Relaxed crystal structures

In3O5 (Cmcm), relaxed in r2SCAN:
{"group": "Cmcm", "cell": {"a": 3.582, "b": 6.058, "c": 18.885}, "sites": [["In", "4c", 0, 0.0475, 0.25], ["In", "8f", 0, 0.2953, 0.5842], ["O", "4c", 0, 0.7101, 0.25], ["O", "8f", 0, 0.0467, 0.1362], ["O", "8f", 0, 0.3662, 0.0407]]}

In3O5 (R-3), relaxed in r2SCAN:
{"group": "R-3", "cell": {"a": 5.559, "c": 69.389}, "sites": [["In", "6c", 0, 0, 0.3384], ["In", "6c", 0, 0, 0.0296], ["In", "6c", 0, 0, 0.7064], ["In", "6c", 0, 0, 0.3974], ["In", "6c", 0, 0, 0.0746], ["In", "6c", 0, 0, 0.765], ["In", "6c", 0, 0, 0.4423], ["In", "6c", 0, 0, 0.1368], ["In", "6c", 0, 0, 0.8082], ["O", "18f", 0.3701, 0.3335, 0.0173], ["O", "18f", 0.2964, 0.0006, 0.052], ["O", "18f", 0.0365, 0.6646, 0.0864], ["O", "18f", 0.9687, 0.3273, 0.1212], ["O", "18f", 0.7586, 0.0802, 0.1584]]}

In3O5 (P1), relaxed in r2SCAN:
{"group": "P1", "cell": {"a": 8.848, "b": 8.821, "c": 8.782, "alpha": 109.21, "beta": 108.82, "gamma": 109.74}, "sites": [["In", "1a", 0.5, 0, 0], ["In", "1a", 0.0056, 0.4964, 0.002], ["In", "1a", -0.0066, -0.0123, 0.4979], ["In", "1a", 0.2204, 0.6949, 0.4604], ["In", "1a", 0.4664, 0.2476, 0.713], ["In", "1a", 0.7234, 0.4617, 0.2566], ["In", "1a", 0.748, 0.7708, 0.0279], ["In", "1a", 0.038, 0.7405, 0.7857], ["In", "1a", 0.8019, 0.0454, 0.7659], ["In", "1a", 0.7489, 0.2858, 0.5382], ["In", "1a", 0.5374, 0.7698, 0.2813], ["In", "1a", 0.2893, 0.5251, 0.7486], ["In", "1a", 0.2394, 0.1944, 0.954], ["In", "1a", 0.9624, 0.2387, 0.2192], ["In", "1a", 0.217, 0.9609, 0.255], ["O", "1a", 0.5313, 0.72, 0.5255], ["O", "1a", 0.7261, 0.9846, 0.9476], ["O", "1a", 0.7576, 0.7177, 0.2651], ["O", "1a", 0.9523, 0.4943, 0.2212], ["O", "1a", 0.5414, 0.5255, 0.7951], ["O", "1a", 0.275, 0.7779, 0.7368], ["O", "1a", 0.2201, 0.9457, 0.5061], ["O", "1a", 0.9631, 0.7239, 0.9983], ["O", "1a", 0.8049, 0.5385, 0.5325], ["O", "1a", 0.5041, 0.2484, 0.9792], ["O", "1a", 0.9838, 0.9432, 0.7278], ["O", "1a", 0.7345, 0.2626, 0.787], ["O", "1a", 0.4691, 0.19, 0.4589], ["O", "1a", 0.2693, 0.0019, 0.0441], ["O", "1a", 0.2173, 0.2541, 0.729], ["O", "1a", 0.0459, 0.4861, 0.7737], ["O", "1a", 0.4601, 0.482, 0.2713], ["O", "1a", 0.729, 0.21, 0.2662], ["O", "1a", 0.761, 0.0316, 0.5043], ["O", "1a", 0.0606, 0.2728, 0.0204], ["O", "1a", 0.1938, 0.4499, 0.467], ["O", "1a", 0.4923, 0.7687, 0.0367], ["O", "1a", -0.0023, 0.0283, 0.2672], ["O", "1a", 0.2768, 0.7274, 0.2423], ["O", "1a", 0.4932, 0.5414, 0.4498]]}

In3O5 (P-1), relaxed in r2SCAN:
{"group": "P-1", "cell": {"a": 3.33, "b": 6.709, "c": 39.462, "alpha": 85.3, "beta": 89.05, "gamma": 88.1}, "sites": [["In", "2i", 0.0152, 0.2763, 0.0786], ["In", "2i", 0.0314, 0.745, 0.1704], ["In", "2i", 0.0444, 0.4402, 0.3131], ["In", "2i", 0.1592, 0.9692, 0.2368], ["In", "2i", 0.1729, 0.6616, 0.3799], ["In", "2i", 0.2281, 0.1417, 0.4701], ["In", "2i", 0.2423, 0.834, 0.6131], ["In", "2i", 0.3568, 0.3629, 0.5369], ["In", "2i", 0.3709, 0.0551, 0.6799], ["In", "2i", 0.4258, 0.5374, 0.7701], ["In", "2i", 0.4733, 0.2231, 0.9128], ["In", "2i", 0.4726, 0.2428, 0.1623], ["O", "2i", 0.015, 0.7643, 0.8683], ["O", "2i", 0.0215, 0.7757, 0.1174], ["O", "2i", 0.0556, 0.8116, 0.0189], ["O", "2i", 0.0576, 0.6727, 0.2268], ["O", "2i", 0.0952, 0.2646, 0.2146], ["O", "2i", 0.1076, 0.1435, 0.3352], ["O", "2i", 0.112, 0.6966, 0.9973], ["O", "2i", 0.1467, 0.7365, 0.3233], ["O", "2i", 0.1563, 0.6187, 0.4325], ["O", "2i", 0.2446, 0.1843, 0.4175], ["O", "2i", 0.2544, 0.0667, 0.5267], ["O", "2i", 0.2934, 0.6595, 0.5148], ["O", "2i", 0.3056, 0.5373, 0.6353], ["O", "2i", 0.3446, 0.1302, 0.6234], ["O", "2i", 0.3542, 0.0125, 0.7326], ["O", "2i", 0.4424, 0.5787, 0.7174], ["O", "2i", 0.4516, 0.461, 0.8263], ["O", "2i", 0.4782, 0.9217, 0.9314], ["O", "2i", 0.4855, 0.5108, 0.9292], ["O", "2i", 0.4879, 0.0541, 0.8155]]}

In3O5 (P21/c), relaxed in r2SCAN:
{"group": "P2_1/c", "cell": {"a": 27.767, "b": 5.505, "c": 5.777, "beta": 94.09}, "sites": [["In", "4e", 0.0412, -0.0001, 0.3139], ["In", "4e", 0.1032, 0, 0.7847], ["In", "4e", 0.1857, 0.5007, 0.9127], ["In", "4e", 0.247, 0.4992, 0.3837], ["In", "4e", 0.3318, 0.0029, 0.5158], ["In", "4e", 0.3895, -0.0211, 0.9817], ["O", "4e", 0.0293, 0.8522, 0.6689], ["O", "4e", 0.0723, 0.2964, 0.5494], ["O", "4e", 0.115, 0.852, 0.4301], ["O", "4e", 0.1739, 0.3504, 0.2663], ["O", "4e", 0.2159, 0.7959, 0.1472], ["O", "4e", 0.2606, 0.3521, 0.0288], ["O", "4e", 0.3165, 0.8508, 0.8717], ["O", "4e", 0.3653, 0.2969, 0.7522], ["O", "4e", 0.4028, 0.8503, 0.6474], ["O", "4e", 0.4861, 0.076, 1.0299]]}

In3O5 (P21/c), relaxed in r2SCAN:
{"group": "P2_1/c", "cell": {"a": 8.176, "b": 10.395, "c": 10.044, "beta": 73.49}, "sites": [["In", "4e", -0.0174, 0.2554, 0.4813], ["In", "4e", 0.0462, -0.0007, 0.7505], ["In", "4e", 0.3107, 0.2411, 0.1899], ["In", "4e", 0.3388, 0.7574, 0.1504], ["In", "4e", 0.2979, 0.4647, 0.9319], ["In", "4e", 0.3527, 0.9808, 0.911], ["O", "4e", 0.182, 0.3809, 0.3655], ["O", "4e", 0.1682, 0.8965, 0.1097], ["O", "4e", 0.1734, 0.6518, 0.3355], ["O", "4e", 0.2006, 0.6209, 0.0556], ["O", "4e", 0.1318, 0.1117, 0.3156], ["O", "4e", 0.1352, 0.3453, 0.0959], ["O", "4e", 0.4681, 0.1594, 0.3058], ["O", "4e", 0.4679, 0.1325, 0.02], ["O", "4e", 0.4699, 0.096, 0.6253], ["O", "4e", 0.5534, 0.0857, 0.7409]]}

In3O5 (P1), relaxed in r2SCAN:
{"group": "P1", "cell": {"a": 5.526, "b": 5.527, "c": 40.07, "alpha": 91.06, "beta": 88.57, "gamma": 120.05}, "sites": [["In", "1a", 0.3333, 0.6667, 0.992], ["In", "1a", -0.0029, 0.0034, 0.0197], ["In", "1a", 0.6615, 0.3378, 0.0309], ["In", "1a", -0.0146, 0.0086, 0.0957], ["In", "1a", 0.3211, 0.6745, 0.0801], ["In", "1a", 0.3095, 0.6789, 0.1572], ["In", "1a", 0.6453, 0.3445, 0.1391], ["In", "1a", -0.0304, 0.0147, 0.1997], ["In", "1a", 0.6336, 0.3489, 0.2171], ["In", "1a", -0.0421, 0.019, 0.2775], ["In", "1a", 0.2936, 0.6847, 0.2602], ["In", "1a", 0.2819, 0.689, 0.3379], ["In", "1a", 0.6179, 0.3549, 0.3205], ["In", "1a", -0.0581, 0.0248, 0.3809], ["In", "1a", 0.6062, 0.3592, 0.3983], ["In", "1a", -0.0697, 0.0292, 0.4587], ["In", "1a", 0.2662, 0.695, 0.4413], ["In", "1a", 0.2545, 0.6994, 0.5191], ["In", "1a", 0.5903, 0.365, 0.5017], ["In", "1a", -0.0855, 0.0352, 0.5621], ["In", "1a", 0.5786, 0.3694, 0.5795], ["In", "1a", -0.0972, 0.0396, 0.6399], ["In", "1a", 0.2386, 0.7052, 0.6225], ["In", "1a", 0.2266, 0.7091, 0.7005], ["In", "1a", 0.5627, 0.3753, 0.6826], ["In", "1a", -0.113, 0.0458, 0.7429], ["In", "1a", 0.5514, 0.3777, 0.7604], ["In", "1a", -0.137, 0.0287, 0.8188], ["In", "1a", 0.209, 0.7202, 0.8074], ["In", "1a", 0.5713, 0.3752, 0.8597], ["O", "1a", 0.3546, 0.3191, -0.0042], ["O", "1a", 0.6805, 0.0367, -0.0033], ["O", "1a", 0.9639, 0.6475, -0.0037], ["O", "1a", 0.2952, 0.0066, 0.0569], ["O", "1a", -0.0079, 0.3106, 0.0568], ["O", "1a", 0.6868, 0.7015, 0.0569], ["O", "1a", 0.0196, 0.68, 0.1181], ["O", "1a", 0.3119, 0.3776, 0.1182], ["O", "1a", 0.6145, 0.9726, 0.1181], ["O", "1a", 0.9354, 0.3467, 0.1783], ["O", "1a", 0.6396, 0.6427, 0.1783], ["O", "1a", 0.3435, 0.0507, 0.1783], ["O", "1a", 0.6671, 0.0167, 0.2386], ["O", "1a", -0.0361, 0.7205, 0.2386], ["O", "1a", 0.2602, 0.3135, 0.2386], ["O", "1a", 0.5844, 0.687, 0.2991], ["O", "1a", 0.2877, 0.9834, 0.299], ["O", "1a", -0.0088, 0.3902, 0.299], ["O", "1a", 0.3155, 0.3571, 0.3594], ["O", "1a", 0.6119, 0.0605, 0.3594], ["O", "1a", 0.9086, 0.6536, 0.3594], ["O", "1a", 0.2327, 0.0271, 0.4198], ["O", "1a", -0.0639, 0.3235, 0.4198], ["O", "1a", 0.6395, 0.7304, 0.4198], ["O", "1a", -0.0362, 0.6972, 0.4802], ["O", "1a", 0.2603, 0.4007, 0.4802], ["O", "1a", 0.5569, 0.9938, 0.4802], ["O", "1a", 0.881, 0.3672, 0.5406], ["O", "1a", 0.5844, 0.6637, 0.5406], ["O", "1a", 0.2878, 0.0706, 0.5406], ["O", "1a", 0.6121, 0.0375, 0.601], ["O", "1a", -0.0915, 0.7407, 0.601], ["O", "1a", 0.2054, 0.334, 0.601], ["O", "1a", 0.5293, 0.708, 0.6614], ["O", "1a", 0.2322, 1.0031, 0.6614], ["O", "1a", -0.0636, 0.4108, 0.6614], ["O", "1a", 0.26, 0.3753, 0.7215], ["O", "1a", 0.5583, 0.082, 0.7216], ["O", "1a", 0.8524, 0.6739, 0.7217], ["O", "1a", 0.1772, 0.0419, 0.7819], ["O", "1a", -0.1154, 0.3475, 0.7826], ["O", "1a", 0.57, 0.7433, 0.7816], ["O", "1a", -0.0919, 0.7209, 0.8427], ["O", "1a", 0.2121, 0.3936, 0.839], ["O", "1a", 0.5196, 1.0089, 0.8434], ["O", "1a", 0.2282, 0.3999, 0.8766], ["O", "1a", 0.7187, 0.4041, 0.9211], ["O", "1a", 0.8374, 0.2863, 0.9309], ["O", "1a", 0.2223, 0.9017, 0.9183], ["O", "1a", 0.3402, 0.7832, 0.928]]}

In3O5 (P3), relaxed in r2SCAN:
{"group": "P3", "cell": {"a": 5.522, "c": 34.957}, "sites": [["In", "1a", 0, 0, 0.0262], ["In", "1a", 0, 0, 0.1131], ["In", "1a", 0, 0, 0.2313], ["In", "1a", 0, 0, 0.3205], ["In", "1a", 0, 0, 0.439], ["In", "1a", 0, 0, 0.5282], ["In", "1a", 0, 0, 0.6468], ["In", "1a", 0, 0, 0.7359], ["In", "1a", 0, 0, 0.853], ["In", "1b", "1/3", "2/3", 0.093], ["In", "1b", "1/3", "2/3", 0.1823], ["In", "1b", "1/3", "2/3", 0.3005], ["In", "1b", "1/3", "2/3", 0.3897], ["In", "1b", "1/3", "2/3", 0.5083], ["In", "1b", "1/3", "2/3", 0.5975], ["In", "1b", "1/3", "2/3", 0.7162], ["In", "1b", "1/3", "2/3", 0.8058], ["In", "1b", "1/3", "2/3", 0.9819], ["In", "1c", "2/3", "1/3", 0.0388], ["In", "1c", "2/3", "1/3", 0.1617], ["In", "1c", "2/3", "1/3", 0.2512], ["In", "1c", "2/3", "1/3", 0.3698], ["In", "1c", "2/3", "1/3", 0.459], ["In", "1c", "2/3", "1/3", 0.5775], ["In", "1c", "2/3", "1/3", 0.6667], ["In", "1c", "2/3", "1/3", 0.7847], ["In", "1c", "2/3", "1/3", 0.8746], ["O", "3d", 0.3543, 0.33, 0.0009], ["O", "3d", 0.305, 0.0073, 0.0697], ["O", "3d", 0.0388, 0.6699, 0.139], ["O", "3d", 0.9637, 0.3346, 0.2079], ["O", "3d", 0.7041, 0.0017, 0.2772], ["O", "3d", 0.631, 0.6685, 0.3465], ["O", "3d", 0.3708, 0.3351, 0.4157], ["O", "3d", 0.2976, 0.0018, 0.485], ["O", "3d", 0.0375, 0.6684, 0.5542], ["O", "3d", 0.9643, 0.335, 0.6235], ["O", "3d", 0.704, 0.0019, 0.6928], ["O", "3d", 0.6309, 0.6701, 0.7621], ["O", "3d", 0.3738, 0.3329, 0.8307], ["O", "3d", 0.2944, -0.0318, 0.8952], ["O", "3d", 0.2109, 0.8937, 0.9311]]}

In16O23(O2) (P1), no spin, relaxed in r2SCAN:
{"group": "P1", "cell": {"a": 8.842, "b": 8.838, "c": 8.789, "alpha": 109.4, "beta": 109.3, "gamma": 109.2}, "sites": [["In", "1a", 0.495, 0.49, 0.495], ["In", "1a", 0.5041, 0.0072, -0.0028], ["In", "1a", 0.0095, 0.514, 0.0044], ["In", "1a", 0.0015, 0.0135, 0.5033], ["In", "1a", 0.2229, 0.7198, 0.4633], ["In", "1a", 0.4703, 0.2556, 0.7184], ["In", "1a", 0.7147, 0.4729, 0.2503], ["In", "1a", 0.7552, 0.7936, 0.0347], ["In", "1a", 0.0339, 0.7604, 0.7872], ["In", "1a", 0.806, 0.0657, 0.7684], ["In", "1a", 0.7579, 0.2955, 0.5387], ["In", "1a", 0.5388, 0.76, 0.2827], ["In", "1a", 0.289, 0.5444, 0.7537], ["In", "1a", 0.2563, 0.2244, 0.9691], ["In", "1a", 0.9705, 0.2599, 0.2225], ["In", "1a", 0.2207, 0.9736, 0.2532], ["O", "1a", 0.5967, 0.7703, 0.5525], ["O", "1a", 0.5104, 0.8824, 0.6067], ["O", "1a", 0.7421, 1.0069, 0.9662], ["O", "1a", 0.7753, 0.7374, 0.266], ["O", "1a", 0.9577, 0.5123, 0.2324], ["O", "1a", 0.5474, 0.5438, 0.7741], ["O", "1a", 0.2576, 0.7786, 0.7323], ["O", "1a", 0.2291, 0.9732, 0.5074], ["O", "1a", 0.9627, 0.7404, 0.9982], ["O", "1a", 0.7748, 0.5512, 0.5391], ["O", "1a", 0.5108, 0.2406, 0.9633], ["O", "1a", 1.0027, 0.9722, 0.736], ["O", "1a", 0.7407, 0.2895, 0.7831], ["O", "1a", 0.4677, 0.2296, 0.4589], ["O", "1a", 0.2789, 0.018, 0.0502], ["O", "1a", 0.2336, 0.2839, 0.7392], ["O", "1a", 0.0422, 0.501, 0.767], ["O", "1a", 0.4585, 0.4693, 0.2278], ["O", "1a", 0.7373, 0.2362, 0.2735], ["O", "1a", 0.7686, 0.0482, 0.4971], ["O", "1a", 0.0574, 0.2903, 0.0195], ["O", "1a", 0.2345, 0.4721, 0.4655], ["O", "1a", 0.4976, 0.7754, 0.0369], ["O", "1a", 0.0144, 0.0568, 0.2771], ["O", "1a", 0.2771, 0.7403, 0.2328]]}

In3O5 (P-1), relaxed in r2SCAN:
{"group": "P-1", "cell": {"a": 5.535, "b": 5.531, "c": 32.307, "alpha": 89.12, "beta": 89, "gamma": 120.03}, "sites": [["In", "2i", 0.3312, 0.6645, 0.0108], ["In", "2i", -0.0126, -0.012, 0.0641], ["In", "2i", 0.6499, 0.3171, 0.0856], ["In", "2i", 0.3062, 0.6406, 0.1388], ["In", "2i", -0.0315, -0.0303, 0.1605], ["In", "2i", 0.6249, 0.2933, 0.2131], ["In", "2i", 0.2872, 0.6223, 0.2356], ["In", "2i", -0.0565, -0.0544, 0.2893], ["In", "2i", 0.6061, 0.275, 0.3087], ["In", "2i", 0.2604, 0.5968, 0.3696], ["In", "2i", -0.0758, -0.0734, 0.3835], ["In", "2i", 0.5828, 0.253, 0.4176], ["O", "2i", 0.3628, 0.3263, 0.0374], ["O", "2i", 0.6594, 0.0297, 0.0374], ["O", "2i", 0.956, 0.6229, 0.0374], ["O", "2i", 0.2746, -0.0209, 0.1123], ["O", "2i", -0.0222, 0.2753, 0.1123], ["O", "2i", 0.6816, 0.6822, 0.1123], ["O", "2i", 0.0008, 0.6315, 0.187], ["O", "2i", 0.2967, 0.3355, 0.187], ["O", "2i", 0.5928, 0.9274, 0.187], ["O", "2i", 0.9112, 0.2808, 0.2615], ["O", "2i", 0.6187, 0.5831, 0.2615], ["O", "2i", 0.3163, -0.0116, 0.2615], ["O", "2i", 0.6292, -0.0637, 0.3375], ["O", "2i", -0.066, 0.6325, 0.3374], ["O", "2i", 0.2381, 0.2397, 0.3376], ["O", "2i", 0.5637, 0.6028, 0.4123], ["O", "2i", 0.2353, 0.8844, 0.413], ["O", "2i", -0.0469, 0.2758, 0.4121], ["O", "2i", 0.6829, 0.3698, 0.4972], ["O", "2i", 0.8038, 0.6127, 0.506]]}

In3O5 (P21/c), relaxed in r2SCAN:
{"group": "P2_1/c", "cell": {"a": 25.277, "b": 5.459, "c": 5.791, "beta": 93.41}, "sites": [["In", "4e", 0.0453, 0.0005, 0.2113], ["In", "4e", 0.1138, 0.0006, 0.7812], ["In", "4e", 0.2043, 0.5001, 0.7039], ["In", "4e", 0.2734, 0.5013, 0.2741], ["In", "4e", 0.3618, 0.5048, 0.6989], ["In", "4e", 0.4384, 0.0369, 0.7719], ["O", "4e", 0.0324, 0.6475, 0.3502], ["O", "4e", 0.0795, 0.2027, 0.4962], ["O", "4e", 0.1268, 0.6475, 0.6425], ["O", "4e", 0.1915, 0.1466, 0.8422], ["O", "4e", 0.2391, 0.7024, 0.9886], ["O", "4e", 0.2853, 0.1476, 0.1354], ["O", "4e", 0.3519, 0.6424, 0.3363], ["O", "4e", 0.3964, 0.2019, 0.4857], ["O", "4e", 0.4435, 0.6428, 0.6251], ["O", "4e", 0.48, 0.0332, 0.244]]}
